Relaxed surfaces of Ti4SiN3 (P63/mmc)

Miller indices refer to the conventional cell with roughly a = 3.0 Å, c = 22.6 Å. A slab's termination, or an adsorbate's site, needn't be the most stable one. Unless it was free, the lattice is the bulk crystal's, which may come from another functional.

A (0001) slab (6 N, 2 Si and 8 Ti atoms), relaxed in RPBE with the first 8 atoms held:
16
Lattice="3.0205 0 0 -1.5102 2.6158 0 0 0 35.382" pbc="T T F"
Ti 0 0 6.129
N 1.51 0.872 7.231
Ti 0 1.744 8.471
N 0 0 9.74
Ti 1.51 0.872 10.995
N 0 1.744 12.216
Ti 0 0 13.379
Si 1.51 0.872 15.42
Ti 0 0 17.464
N 0 1.744 18.632
Ti 1.51 0.872 19.847
N 0 0 21.104
Ti 0 1.744 22.362
N 1.51 0.872 23.597
Ti 0 0 24.734
Si 0 1.744 26.933

A (0001) slab with CO added as an adsorbate (1 C, 24 N, 1 O, 8 Si and 32 Ti atoms), relaxed in RPBE with the first 32 atoms held:
66
Lattice="6.0409 0 0 -3.0205 5.2316 0 0 0 35.382" pbc="T T F"
Si 0 1.744 5.953
Si 3.02 1.744 5.953
Si -1.51 4.36 5.953
Si 1.51 4.36 5.953
Ti 0 0 8.152
Ti 3.02 0 8.152
Ti -1.51 2.616 8.152
Ti 1.51 2.616 8.152
N 1.51 0.872 9.29
N 4.531 0.872 9.29
N 0 3.488 9.29
N 3.02 3.488 9.29
Ti 0 1.744 10.525
Ti 3.02 1.744 10.525
Ti -1.51 4.36 10.525
Ti 1.51 4.36 10.525
N 0 0 11.781
N 3.02 0 11.781
N -1.51 2.616 11.781
N 1.51 2.616 11.781
Ti 1.51 0.872 13.037
Ti 4.531 0.872 13.037
Ti 0 3.488 13.037
Ti 3.02 3.488 13.037
N 0 1.744 14.257
N 3.02 1.744 14.257
N -1.51 4.36 14.257
N 1.51 4.36 14.257
Ti 0 0 15.42
Ti 3.02 0 15.42
Ti -1.51 2.616 15.42
Ti 1.51 2.616 15.42
Si 1.513 0.873 17.469
Si 4.527 0.873 17.469
Si 0 3.491 17.469
Si 3.02 3.485 17.468
Ti 0 0 19.517
Ti 3.02 0.002 19.519
Ti -1.511 2.617 19.521
Ti 1.51 2.617 19.521
N -0.001 1.745 20.686
N 3.02 1.745 20.685
N -1.512 4.36 20.686
N 1.511 4.36 20.686
Ti 1.512 0.869 21.899
Ti 4.528 0.869 21.899
Ti -0.001 3.492 21.901
Ti 3.02 3.488 21.907
N -0.001 0.003 23.158
N 1.513 2.617 23.157
N 4.527 2.617 23.157
N -0.001 5.231 23.162
Ti -0.001 1.742 24.387
Ti 3.02 1.751 24.425
Ti -1.532 4.353 24.427
Ti 1.531 4.353 24.427
N 1.514 0.872 25.643
N 4.526 0.871 25.643
N -0.001 3.486 25.637
N 3.02 3.494 25.681
Ti 0 0.133 26.83
Ti 1.496 2.592 26.801
Ti 4.543 2.592 26.801
Ti -0.001 5.186 26.774
C -0.001 1.674 28.092
O -0.002 2.971 28.4

A (0001) slab with CO added as an adsorbate (1 C, 24 N, 1 O, 8 Si and 32 Ti atoms), relaxed in RPBE with the first 32 atoms held:
66
Lattice="6.0409 0 0 -3.0205 5.2316 0 0 0 35.382" pbc="T T F"
Si 0 1.744 5.953
Si 3.02 1.744 5.953
Si -1.51 4.36 5.953
Si 1.51 4.36 5.953
Ti 0 0 8.152
Ti 3.02 0 8.152
Ti -1.51 2.616 8.152
Ti 1.51 2.616 8.152
N 1.51 0.872 9.29
N 4.531 0.872 9.29
N 0 3.488 9.29
N 3.02 3.488 9.29
Ti 0 1.744 10.525
Ti 3.02 1.744 10.525
Ti -1.51 4.36 10.525
Ti 1.51 4.36 10.525
N 0 0 11.781
N 3.02 0 11.781
N -1.51 2.616 11.781
N 1.51 2.616 11.781
Ti 1.51 0.872 13.037
Ti 4.531 0.872 13.037
Ti 0 3.488 13.037
Ti 3.02 3.488 13.037
N 0 1.744 14.257
N 3.02 1.744 14.257
N -1.51 4.36 14.257
N 1.51 4.36 14.257
Ti 0 0 15.42
Ti 3.02 0 15.42
Ti -1.51 2.616 15.42
Ti 1.51 2.616 15.42
Si 1.51 0.872 17.467
Si 4.53 0.872 17.468
Si -0.001 3.489 17.468
Si 3.02 3.488 17.468
Ti 3.018 0.001 19.521
Ti 6.039 0 19.519
Ti 1.509 2.618 19.519
Ti 4.529 2.617 19.516
N -0.001 1.744 20.687
N 3.017 1.744 20.687
N -1.512 4.362 20.687
N 1.509 4.361 20.688
Ti 1.509 0.873 21.908
Ti 4.529 0.87 21.9
Ti 0.001 3.491 21.9
Ti 3.018 3.489 21.897
N 4.53 2.616 23.147
N 1.51 2.622 23.155
N 0.003 5.23 23.151
N 3.015 5.229 23.155
Ti -0.01 1.75 24.408
Ti 3.032 1.757 24.418
Ti -1.516 4.343 24.418
Ti 1.508 4.361 24.459
N 1.497 0.879 25.538
N 4.519 0.882 25.683
N -0.014 3.493 25.683
N 3.042 3.475 25.693
Ti 0.037 0.014 26.77
Ti 2.901 0.069 26.844
Ti -1.466 2.59 26.762
Ti 1.517 2.577 26.77
C 1.582 0.831 28.15
O 0.428 1.497 28.336
